Relaxed structures: amorphous Al0.9B0.1O0.91N0.39 on GaN

The learned potential PET-MAD made the insulator by melting and quenching. DFT then relaxed each cell, the stacks only partly.

A periodic stack with two interfaces, and hydrogen caps where the channel is cut (Al54B6Ga120H18N146O60), relaxed in r2SCAN:
404
Lattice="9.5674 5.5237 0 -9.5674 5.5237 0 0 0 46.2183" pbc="T T T"
Ga -6.375 5.605 0.002
Ga 0.023 5.582 0.006
Ga -4.807 2.826 0.085
Ga 3.188 5.55 0.051
Ga 6.395 5.568 0.064
Ga -3.173 5.615 0.233
N -0.019 1.923 0.493
N 3.211 1.926 0.643
N 1.588 4.621 0.639
N 4.79 4.652 0.645
N 8.012 4.71 0.649
N -0.001 7.407 0.64
N -3.213 1.884 0.665
N -4.779 4.648 0.708
N -7.969 4.665 0.657
N -1.557 4.663 0.659
N 3.174 7.394 0.651
N -3.171 7.484 0.69
Ga 0.001 1.846 2.536
Ga -3.192 1.843 2.612
Ga 3.196 1.854 2.58
Ga -7.975 4.611 2.587
Ga -4.794 4.607 2.632
Ga -1.579 4.608 2.616
Ga 1.591 4.599 2.588
Ga 4.785 4.602 2.598
Ga 7.986 4.616 2.58
Ga -3.186 7.401 2.611
Ga -0.005 7.375 2.58
Ga 3.181 7.368 2.601
N 0 0 3.237
N -4.784 2.762 3.237
N -1.595 2.762 3.237
N 1.595 2.762 3.237
N 4.784 2.762 3.237
N -6.378 5.524 3.237
N -3.189 5.524 3.237
N 0 5.524 3.237
N 3.189 5.524 3.237
N 6.378 5.524 3.237
N -1.595 8.286 3.237
N 1.595 8.286 3.237
Ga 0 0 5.194
Ga -4.784 2.762 5.194
Ga -1.595 2.762 5.194
Ga 1.595 2.762 5.194
Ga 4.784 2.762 5.194
Ga -6.378 5.524 5.194
Ga -3.189 5.524 5.194
Ga 0 5.524 5.194
Ga 3.189 5.524 5.194
Ga 6.378 5.524 5.194
Ga -1.595 8.286 5.194
Ga 1.595 8.286 5.194
N -3.189 1.841 5.835
N 0 1.841 5.835
N 3.189 1.841 5.835
N -7.973 4.603 5.835
N -4.784 4.603 5.835
N -1.595 4.603 5.835
N 1.595 4.603 5.835
N 4.784 4.603 5.835
N 7.973 4.603 5.835
N -3.189 7.365 5.835
N 0 7.365 5.835
N 3.189 7.365 5.835
Ga -3.189 1.841 7.792
Ga 0 1.841 7.792
Ga 3.189 1.841 7.792
Ga -7.973 4.603 7.792
Ga -4.784 4.603 7.792
Ga -1.595 4.603 7.792
Ga 1.595 4.603 7.792
Ga 4.784 4.603 7.792
Ga 7.973 4.603 7.792
Ga -3.189 7.365 7.792
Ga 0 7.365 7.792
Ga 3.189 7.365 7.792
N 0 0 8.432
N -4.784 2.762 8.432
N -1.595 2.762 8.432
N 1.595 2.762 8.432
N 4.784 2.762 8.432
N -6.378 5.524 8.432
N -3.189 5.524 8.432
N 0 5.524 8.432
N 3.189 5.524 8.432
N 6.378 5.524 8.432
N -1.595 8.286 8.432
N 1.595 8.286 8.432
Ga 0 0 10.389
Ga -4.784 2.762 10.389
Ga -1.595 2.762 10.389
Ga 1.595 2.762 10.389
Ga 4.784 2.762 10.389
Ga -6.378 5.524 10.389
Ga -3.189 5.524 10.389
Ga 0 5.524 10.389
Ga 3.189 5.524 10.389
Ga 6.378 5.524 10.389
Ga -1.595 8.286 10.389
Ga 1.595 8.286 10.389
N -3.189 1.841 11.029
N 0 1.841 11.029
N 3.189 1.841 11.029
N -7.973 4.603 11.029
N -4.784 4.603 11.029
N -1.595 4.603 11.029
N 1.595 4.603 11.029
N 4.784 4.603 11.029
N 7.973 4.603 11.029
N -3.189 7.365 11.029
N 0 7.365 11.029
N 3.189 7.365 11.029
H -3.189 1.841 12.049
H 0 1.841 12.049
H 3.189 1.841 12.049
H -7.973 4.603 12.049
H -1.595 4.603 12.049
H 4.784 4.603 12.049
H -3.189 7.365 12.049
H 0 7.365 12.049
H 3.189 7.365 12.049
H -3.189 1.841 16.009
H 0 1.841 16.009
H 3.189 1.841 16.009
H -7.973 4.603 16.009
H -1.595 4.603 16.009
H 4.784 4.603 16.009
H -3.189 7.365 16.009
H 0 7.365 16.009
H 3.189 7.365 16.009
N -3.189 1.841 17.029
N 0 1.841 17.029
N 3.189 1.841 17.029
N -7.973 4.603 17.029
N -4.784 4.603 17.029
N -1.595 4.603 17.029
N 1.595 4.603 17.029
N 4.784 4.603 17.029
N 7.973 4.603 17.029
N -3.189 7.365 17.029
N 0 7.365 17.029
N 3.189 7.365 17.029
Ga 0 0 17.669
Ga -4.784 2.762 17.669
Ga -1.595 2.762 17.669
Ga 1.595 2.762 17.669
Ga 4.784 2.762 17.669
Ga -6.378 5.524 17.669
Ga -3.189 5.524 17.669
Ga 0 5.524 17.669
Ga 3.189 5.524 17.669
Ga 6.378 5.524 17.669
Ga -1.595 8.286 17.669
Ga 1.595 8.286 17.669
N 0 0 19.626
N -4.784 2.762 19.626
N -1.595 2.762 19.626
N 1.595 2.762 19.626
N 4.784 2.762 19.626
N -6.378 5.524 19.626
N -3.189 5.524 19.626
N 0 5.524 19.626
N 3.189 5.524 19.626
N 6.378 5.524 19.626
N -1.595 8.286 19.626
N 1.595 8.286 19.626
Ga -3.189 1.841 20.266
Ga 0 1.841 20.266
Ga 3.189 1.841 20.266
Ga -7.973 4.603 20.266
Ga -4.784 4.603 20.266
Ga -1.595 4.603 20.266
Ga 1.595 4.603 20.266
Ga 4.784 4.603 20.266
Ga 7.973 4.603 20.266
Ga -3.189 7.365 20.266
Ga 0 7.365 20.266
Ga 3.189 7.365 20.266
N -3.189 1.841 22.223
N 0 1.841 22.223
N 3.189 1.841 22.223
N -7.973 4.603 22.223
N -4.784 4.603 22.223
N -1.595 4.603 22.223
N 1.595 4.603 22.223
N 4.784 4.603 22.223
N 7.973 4.603 22.223
N -3.189 7.365 22.223
N 0 7.365 22.223
N 3.189 7.365 22.223
Ga 0 0 22.863
Ga -4.784 2.762 22.863
Ga -1.595 2.762 22.863
Ga 1.595 2.762 22.863
Ga 4.784 2.762 22.863
Ga -6.378 5.524 22.863
Ga -3.189 5.524 22.863
Ga 0 5.524 22.863
Ga 3.189 5.524 22.863
Ga 6.378 5.524 22.863
Ga -1.595 8.286 22.863
Ga 1.595 8.286 22.863
N 0 0 24.82
N -4.784 2.762 24.82
N -1.595 2.762 24.82
N 1.595 2.762 24.82
N 4.784 2.762 24.82
N -6.378 5.524 24.82
N -3.189 5.524 24.82
N 0 5.524 24.82
N 3.189 5.524 24.82
N 6.378 5.524 24.82
N -1.595 8.286 24.82
N 1.595 8.286 24.82
Ga -1.592 4.598 25.446
Ga 4.782 4.609 25.446
Ga -6.38 7.353 25.43
Ga -0.006 1.833 25.457
Ga -3.186 1.851 25.512
Ga -4.795 4.591 25.453
Ga 1.594 4.61 25.471
Ga -3.18 7.35 25.472
Ga -0.003 7.365 25.483
Ga 3.187 7.364 25.471
Ga -1.594 10.106 25.471
Ga 1.598 10.115 25.459
N 0.008 1.771 27.41
N -4.842 4.516 27.376
N -1.606 4.545 27.353
N 1.605 4.574 27.432
N 4.797 4.585 27.397
N -6.376 7.31 27.359
N -3.214 7.257 27.441
N -0.02 7.33 27.41
N 3.188 7.308 27.41
N -1.604 10.032 27.423
N 1.595 10.064 27.393
N 6.399 7.349 27.542
Ga -4.787 8.24 27.935
Ga 1.611 2.707 27.956
Ga -3.228 5.375 27.993
Ga -6.394 5.471 28.045
Ga 6.411 5.474 28.019
Ga 0.002 10.966 27.985
Ga -1.52 2.755 28.128
Ga -0.05 5.485 28.067
Ga 3.201 5.492 28.055
Ga 1.588 8.22 28.085
Ga 4.743 8.233 28.135
Ga -1.637 8.144 28.183
O -3.381 4.665 29.727
O 1.776 2.725 29.828
O 4.516 2.896 29.766
O -0.007 10.645 29.849
O -1.022 3.041 29.894
O 6.48 5.087 29.893
N -0.159 5.452 29.938
N -6.427 5.522 29.973
O 3.571 5.637 29.967
N 1.595 8.176 30.005
O 4.344 8.271 29.997
N -1.57 8.097 30.099
Al 4.865 4.493 30.505
Al 0.06 7.211 30.548
Al -6.367 7.364 30.515
Al -1.511 9.89 30.486
Al 0.578 3.802 30.575
Al 1.576 10.043 30.588
Al -4.959 4.428 30.656
Al -1.851 4.467 30.727
Al 3.055 7.232 30.804
O -2.551 5.694 31.846
Al -2.033 7.331 32.042
O 3.48 2.206 32.121
O 5.249 4.304 32.186
N 0.692 4.326 32.285
O -1.441 9.806 32.251
N -4.947 4.301 32.44
N -0.212 7.345 32.376
N 1.458 10.118 32.395
N -1.746 3.423 32.528
O 2.53 6.893 32.464
B -0.558 4.202 32.909
O 0.131 1.096 32.993
Al 4.663 2.829 33.132
Al -3.256 4.483 33.05
Al 6.695 4.866 33.071
Al 0.117 9.02 33.102
B -8.293 5.932 33.221
Al 0.833 5.983 33.171
O -3.196 7.727 33.31
Al -6.468 4.518 33.419
Al -1.28 1.905 33.578
O 6.79 6.517 33.601
O -0.703 5.08 34.015
N -7.217 6.086 34.117
Al 3.03 7.033 34.259
O 4.257 5.875 34.38
O 6.569 4.323 34.686
O -3.234 4.498 34.84
O 1.525 6.167 34.814
O -5.079 8.024 34.897
N 0.378 8.938 34.882
N 3.007 8.853 34.912
Al 5.777 6.041 35.131
Al -3.277 8.197 35.16
N -1.027 2.478 35.332
Al -1.502 4.222 35.343
Al -6.301 6.854 35.444
B 1.659 9.311 35.437
Al -4.646 3.887 35.899
O 5.386 7.688 36.024
O -5.428 5.502 36.283
Al -0.461 8.23 36.328
Al 0.925 5.659 36.448
B -0.735 1.849 36.52
N -2.21 7.514 36.456
O -0.894 5.197 36.687
O 1.534 10.039 36.677
O 5.883 5.315 36.775
O 8.649 6.035 36.907
O 2.462 1.603 37.03
O 1.785 4.412 37.188
O 0.912 7.289 37.247
Al -2.474 5.87 37.346
O -3.474 4.368 37.475
Al 5.157 6.748 37.513
Al -6.701 5.321 37.555
O -0.212 2.523 37.7
O -0.849 9.314 37.697
Al 1.561 2.887 37.836
Al 7.17 5.286 37.952
O 3.578 6.444 38.008
Al 0.287 10.637 38.016
O -6.029 3.63 38.083
Al 2.399 7.622 38.272
Al -2.036 8.201 38.6
N 6.575 6.998 38.663
Al -4.487 4.07 38.864
N -2.995 6.69 38.908
Al -1.271 1.926 39.019
O -7.775 5.427 38.996
N 6.763 4.155 39.322
O 1.719 2.554 39.594
B -4.178 6.81 39.564
O -5.003 5.62 39.725
N 9.009 5.827 39.738
O -0.827 8.078 39.964
N 2.123 7.333 40.122
O -4.809 7.941 40.201
O -1.669 3.031 40.263
O -4.63 3.096 40.345
Al 1.087 0.946 40.411
Al 6.144 7.297 40.438
Al 5.506 4.175 40.597
O 4.934 5.905 40.623
Al -1.332 9.78 40.623
Al 3.025 2.641 40.773
Al 3.193 5.799 41.005
Al 0.499 7.693 40.97
Al 3.385 8.211 41.093
Al -5.578 5.486 41.437
N 3.288 4.134 41.728
N -6.968 6.629 41.684
Al -1.142 2.901 41.895
O 6.76 4.149 41.906
O 0.122 9.268 41.873
O 0.211 1.798 42.089
O -6.381 4.063 42.068
O -2.855 2.031 42.179
O 0.624 6.385 42.249
O -4.107 5.543 42.444
O 3.273 6.974 42.39
N -1.124 4.599 42.633
B -0.172 5.511 43.06
Al 1.516 1.23 43.258
Al -2.719 4.686 43.434
Al 3.29 3.801 43.55
Al 6.541 3.944 43.642
Al 1.944 6.667 43.602
Al 0.101 9.35 43.644
Al -6.352 3.853 43.824
Al 6.047 7.354 43.778
Al -4.664 6.547 43.872
O 1.943 2.735 44.24
N 4.908 2.921 44.157
O -9.119 5.551 44.232
N 1.674 8.405 44.294
N -1.492 8.794 44.334
O 2.984 5.373 44.409
N -6.21 5.627 44.354
O 0.333 5.742 44.364
O 6.222 5.679 44.376
O 4.607 8.312 44.381
O -2.431 3.099 44.478
O -3.184 5.86 44.644
Ga 0.041 0.055 46.119
Ga 1.635 2.811 46.134
Ga -1.569 8.364 46.128
Ga 4.818 2.836 46.163
Ga -1.673 2.86 46.2
Ga 1.577 8.346 46.211

A periodic stack with two interfaces, and hydrogen caps where the channel is cut (Al54B6Ga120H18N146O60), relaxed in r2SCAN:
404
Lattice="9.5674 5.5237 0 -9.5674 5.5237 0 0 0 46.722" pbc="T T T"
Ga -1.604 2.757 0.015
Ga -6.361 5.502 0.021
Ga -3.059 5.528 0.048
Ga 9.47 5.51 -0.003
Ga 1.529 2.693 0.076
Ga -0.191 5.534 0.062
Ga -4.829 8.241 0.09
N 6.36 7.315 0.534
N -4.705 4.555 0.593
N 1.473 4.577 0.567
N 4.684 4.59 0.631
N 7.881 4.602 0.634
N -3.186 7.362 0.633
N -0.004 7.37 0.617
N 1.529 10.124 0.609
N -0.062 1.802 0.679
N 3.138 1.82 0.717
N 3.162 7.36 0.661
N -1.625 4.493 0.822
Ga 6.375 7.356 2.537
Ga -0.013 1.835 2.608
Ga 3.183 1.838 2.624
Ga -4.765 4.59 2.56
Ga 1.58 4.603 2.563
Ga 4.775 4.611 2.571
Ga 7.955 4.606 2.56
Ga -3.182 7.368 2.587
Ga 0.001 7.375 2.578
Ga 3.188 7.366 2.585
Ga 1.58 10.127 2.572
Ga -1.599 4.586 2.685
N 0 0 3.237
N -4.784 2.762 3.237
N -1.595 2.762 3.237
N 1.595 2.762 3.237
N 4.784 2.762 3.237
N -6.378 5.524 3.237
N -3.189 5.524 3.237
N 0 5.524 3.237
N 3.189 5.524 3.237
N 6.378 5.524 3.237
N -1.595 8.286 3.237
N 1.595 8.286 3.237
Ga 0 0 5.194
Ga -4.784 2.762 5.194
Ga -1.595 2.762 5.194
Ga 1.595 2.762 5.194
Ga 4.784 2.762 5.194
Ga -6.378 5.524 5.194
Ga -3.189 5.524 5.194
Ga 0 5.524 5.194
Ga 3.189 5.524 5.194
Ga 6.378 5.524 5.194
Ga -1.595 8.286 5.194
Ga 1.595 8.286 5.194
N -3.189 1.841 5.835
N 0 1.841 5.835
N 3.189 1.841 5.835
N -7.973 4.603 5.835
N -4.784 4.603 5.835
N -1.595 4.603 5.835
N 1.595 4.603 5.835
N 4.784 4.603 5.835
N 7.973 4.603 5.835
N -3.189 7.365 5.835
N 0 7.365 5.835
N 3.189 7.365 5.835
Ga -3.189 1.841 7.792
Ga 0 1.841 7.792
Ga 3.189 1.841 7.792
Ga -7.973 4.603 7.792
Ga -4.784 4.603 7.792
Ga -1.595 4.603 7.792
Ga 1.595 4.603 7.792
Ga 4.784 4.603 7.792
Ga 7.973 4.603 7.792
Ga -3.189 7.365 7.792
Ga 0 7.365 7.792
Ga 3.189 7.365 7.792
N 0 0 8.432
N -4.784 2.762 8.432
N -1.595 2.762 8.432
N 1.595 2.762 8.432
N 4.784 2.762 8.432
N -6.378 5.524 8.432
N -3.189 5.524 8.432
N 0 5.524 8.432
N 3.189 5.524 8.432
N 6.378 5.524 8.432
N -1.595 8.286 8.432
N 1.595 8.286 8.432
Ga 0 0 10.389
Ga -4.784 2.762 10.389
Ga -1.595 2.762 10.389
Ga 1.595 2.762 10.389
Ga 4.784 2.762 10.389
Ga -6.378 5.524 10.389
Ga -3.189 5.524 10.389
Ga 0 5.524 10.389
Ga 3.189 5.524 10.389
Ga 6.378 5.524 10.389
Ga -1.595 8.286 10.389
Ga 1.595 8.286 10.389
N -3.189 1.841 11.029
N 0 1.841 11.029
N 3.189 1.841 11.029
N -7.973 4.603 11.029
N -4.784 4.603 11.029
N -1.595 4.603 11.029
N 1.595 4.603 11.029
N 4.784 4.603 11.029
N 7.973 4.603 11.029
N -3.189 7.365 11.029
N 0 7.365 11.029
N 3.189 7.365 11.029
H -3.189 1.841 12.049
H 0 1.841 12.049
H 3.189 1.841 12.049
H -7.973 4.603 12.049
H -1.595 4.603 12.049
H 4.784 4.603 12.049
H -3.189 7.365 12.049
H 0 7.365 12.049
H 3.189 7.365 12.049
H -3.189 1.841 16.009
H 0 1.841 16.009
H 3.189 1.841 16.009
H -7.973 4.603 16.009
H -1.595 4.603 16.009
H 4.784 4.603 16.009
H -3.189 7.365 16.009
H 0 7.365 16.009
H 3.189 7.365 16.009
N -3.189 1.841 17.029
N 0 1.841 17.029
N 3.189 1.841 17.029
N -7.973 4.603 17.029
N -4.784 4.603 17.029
N -1.595 4.603 17.029
N 1.595 4.603 17.029
N 4.784 4.603 17.029
N 7.973 4.603 17.029
N -3.189 7.365 17.029
N 0 7.365 17.029
N 3.189 7.365 17.029
Ga 0 0 17.669
Ga -4.784 2.762 17.669
Ga -1.595 2.762 17.669
Ga 1.595 2.762 17.669
Ga 4.784 2.762 17.669
Ga -6.378 5.524 17.669
Ga -3.189 5.524 17.669
Ga 0 5.524 17.669
Ga 3.189 5.524 17.669
Ga 6.378 5.524 17.669
Ga -1.595 8.286 17.669
Ga 1.595 8.286 17.669
N 0 0 19.626
N -4.784 2.762 19.626
N -1.595 2.762 19.626
N 1.595 2.762 19.626
N 4.784 2.762 19.626
N -6.378 5.524 19.626
N -3.189 5.524 19.626
N 0 5.524 19.626
N 3.189 5.524 19.626
N 6.378 5.524 19.626
N -1.595 8.286 19.626
N 1.595 8.286 19.626
Ga -3.189 1.841 20.266
Ga 0 1.841 20.266
Ga 3.189 1.841 20.266
Ga -7.973 4.603 20.266
Ga -4.784 4.603 20.266
Ga -1.595 4.603 20.266
Ga 1.595 4.603 20.266
Ga 4.784 4.603 20.266
Ga 7.973 4.603 20.266
Ga -3.189 7.365 20.266
Ga 0 7.365 20.266
Ga 3.189 7.365 20.266
N -3.189 1.841 22.223
N 0 1.841 22.223
N 3.189 1.841 22.223
N -7.973 4.603 22.223
N -4.784 4.603 22.223
N -1.595 4.603 22.223
N 1.595 4.603 22.223
N 4.784 4.603 22.223
N 7.973 4.603 22.223
N -3.189 7.365 22.223
N 0 7.365 22.223
N 3.189 7.365 22.223
Ga 0 0 22.863
Ga -4.784 2.762 22.863
Ga -1.595 2.762 22.863
Ga 1.595 2.762 22.863
Ga 4.784 2.762 22.863
Ga -6.378 5.524 22.863
Ga -3.189 5.524 22.863
Ga 0 5.524 22.863
Ga 3.189 5.524 22.863
Ga 6.378 5.524 22.863
Ga -1.595 8.286 22.863
Ga 1.595 8.286 22.863
N 0 0 24.82
N -4.784 2.762 24.82
N -1.595 2.762 24.82
N 1.595 2.762 24.82
N 4.784 2.762 24.82
N -6.378 5.524 24.82
N -3.189 5.524 24.82
N 0 5.524 24.82
N 3.189 5.524 24.82
N 6.378 5.524 24.82
N -1.595 8.286 24.82
N 1.595 8.286 24.82
Ga 3.198 1.859 25.436
Ga -4.779 4.606 25.422
Ga 0.006 7.35 25.449
Ga -3.189 7.353 25.427
Ga 3.191 7.359 25.418
Ga -0.007 1.846 25.508
Ga -3.175 1.85 25.457
Ga -1.593 4.606 25.502
Ga 1.599 4.608 25.469
Ga 4.8 4.62 25.462
Ga 7.986 4.622 25.495
Ga 1.578 10.131 25.462
N -4.786 4.628 27.335
N 3.206 7.346 27.331
N -3.128 1.913 27.397
N 3.271 1.921 27.4
N -7.981 4.622 27.419
N 1.649 4.617 27.424
N 4.9 4.669 27.416
N -3.148 7.349 27.363
N 0.03 7.334 27.405
N 0.017 1.892 27.49
N -1.577 4.646 27.486
N -1.515 10.163 27.487
Ga -4.789 2.775 27.939
Ga -6.37 5.573 27.891
Ga -1.56 8.284 27.9
Ga 1.635 8.281 27.947
Ga 1.652 2.786 28.036
Ga 3.269 5.531 28.04
Ga -4.653 8.348 27.966
Ga -3.22 5.531 28.098
Ga 6.513 5.643 28.129
Ga -1.583 2.829 28.151
Ga 0.059 5.489 28.15
Ga 0.07 0.05 28.29
O -6.432 5.682 29.74
O 1.603 7.85 29.772
O -1.564 7.914 29.787
N 4.583 8.354 29.801
O -3.877 8.781 29.77
O 1.909 2.787 29.925
O -3.645 5.51 29.875
N 3.436 5.455 29.97
O -1.878 3.049 30.114
N 0.234 5.365 30.112
N 6.612 5.985 30.07
N 0.235 0.358 30.155
Al -5.098 4.642 30.334
Al 5.182 4.872 30.526
Al 0.058 7.242 30.523
Al 3.172 7.311 30.517
B -2.793 8.144 30.455
Al 1.944 4.443 30.649
Al -3.442 2.244 30.715
Al -7.693 6.594 30.65
Al -0.997 4.294 31.124
Al 8.27 6.021 31.084
O -2.911 7.971 31.748
O -5.807 4.28 31.884
O 0.123 7.837 32.09
O 5.263 4.98 32.249
O -4.062 2.545 32.313
O -1.973 5.219 32.254
O -6.964 6.744 32.291
N 3.13 7.288 32.388
N 0.046 3.637 32.511
N 2.413 4.374 32.492
B 4.193 8.485 32.713
N 7.953 6.415 32.834
Al -2.848 6.618 32.789
B 1.056 4.615 33.02
Al 3.768 5.613 33.023
Al -5.939 5.448 33.235
Al 1.376 7.391 33.16
Al 2.492 2.65 33.402
Al 6.473 5.514 33.537
O -4.37 6.203 33.474
Al -0.611 2.27 33.666
Al -1.084 5.029 33.917
N 0.722 5.704 33.9
O -5.518 3.587 34.001
O -1.896 6.695 34.276
O 3.821 3.044 34.427
O 1.09 2.072 34.472
O 4.832 5.881 34.46
O 6.757 4.117 34.63
O 1.602 8.217 34.671
N -1.332 3.449 34.963
N -6.391 5.766 35.086
Al 2.803 9.378 35.211
Al -4.518 6.278 35.287
Al 5.074 3.741 35.413
Al -1.999 8.153 35.352
Al 0.908 6.678 35.746
O -3.701 7.728 35.922
Al 2.123 1.507 36.017
Al 0.228 3.495 36.106
O -3.51 5.09 36.134
Al 4.426 6.444 36.173
O 2.568 6.216 36.33
N -0.426 7.889 36.265
O -0.166 5.263 36.466
Al -2.22 2.656 36.601
N 5.615 7.71 36.676
N 1.87 3.165 36.818
O 4.511 4.721 36.775
O -0.601 2.006 36.934
O 3.192 9.031 36.851
Al -1.891 5.4 36.983
Al -4.551 3.861 37.111
Al 2.757 4.671 37.354
B -0.398 8.719 37.387
O -7.884 6.014 37.491
O -1.811 9.264 37.607
O -2.153 3.935 37.989
Al -6.992 4.566 38.175
O -5.186 5.123 38.182
Al 0.407 1.494 38.269
O -2.037 6.399 38.416
N 0.478 9.211 38.431
Al -2.575 8.019 38.735
N -4.378 7.899 38.806
O 2.413 5.134 39.009
Al -1.127 10.073 39.082
B 4.963 3.604 39.282
O -0.831 0.677 39.38
Al -4.662 6.168 39.483
Al -1.862 4.965 39.624
O 0.856 2.319 39.726
O -6.777 3.981 39.864
Al 1.279 4.035 39.919
N 5.077 4.775 39.906
Al 1.156 9.024 40.143
N -1.974 8.94 40.213
N -0.228 4.944 40.342
O -6.035 6.512 40.454
N -3.444 5.274 40.639
Al 3.497 5.194 40.814
Al 0.101 1.17 40.93
O 2.737 3.585 40.853
O -8.624 5.098 41.081
O 0.56 7.93 41.332
Al 6.161 4.158 41.374
Al -6.809 5.262 41.421
Al 3.535 2.333 41.734
Al 0.24 6.084 41.702
Al -1.072 8.513 41.755
O 2.156 5.872 41.862
Al -3.931 3.936 42.013
Al -3.132 6.491 42.171
N -4.171 8.098 42.244
O -3.582 2.283 42.295
O -1.425 6.877 42.252
O -0.307 1.84 42.426
O -5.723 4.183 42.396
O 4.852 5.261 42.384
O -1.857 9.933 42.492
O -6.957 6.636 42.642
O -2.994 4.96 43.201
O 3.066 3.51 43.33
O 0.216 5.028 43.301
Al 2.024 4.954 43.434
Al 5.424 6.676 43.494
Al 4.846 3.856 43.748
Al -1.409 4.734 44.036
Al -0.129 1.88 44.123
Al -6.098 3.974 44.143
Al 7.791 4.665 44.238
Al -6.561 7.215 44.293
N 6.066 5.254 44.642
B 3.071 7.264 44.743
N 4.418 7.884 44.667
O -1.267 3.096 44.85
N 2.785 5.88 44.819
O 2.099 8.317 44.801
N -6.209 5.537 44.938
O 9.002 5.84 44.879
O -1.36 8.662 44.891
O 1.417 2.287 44.962
O 4.503 2.612 45.009
O -1.588 5.8 45.411
Ga 6.256 5.459 46.573
Ga 4.768 8.222 46.636
Ga -1.601 8.279 46.626
Ga 3.08 5.5 46.666
Ga 1.577 8.296 46.711
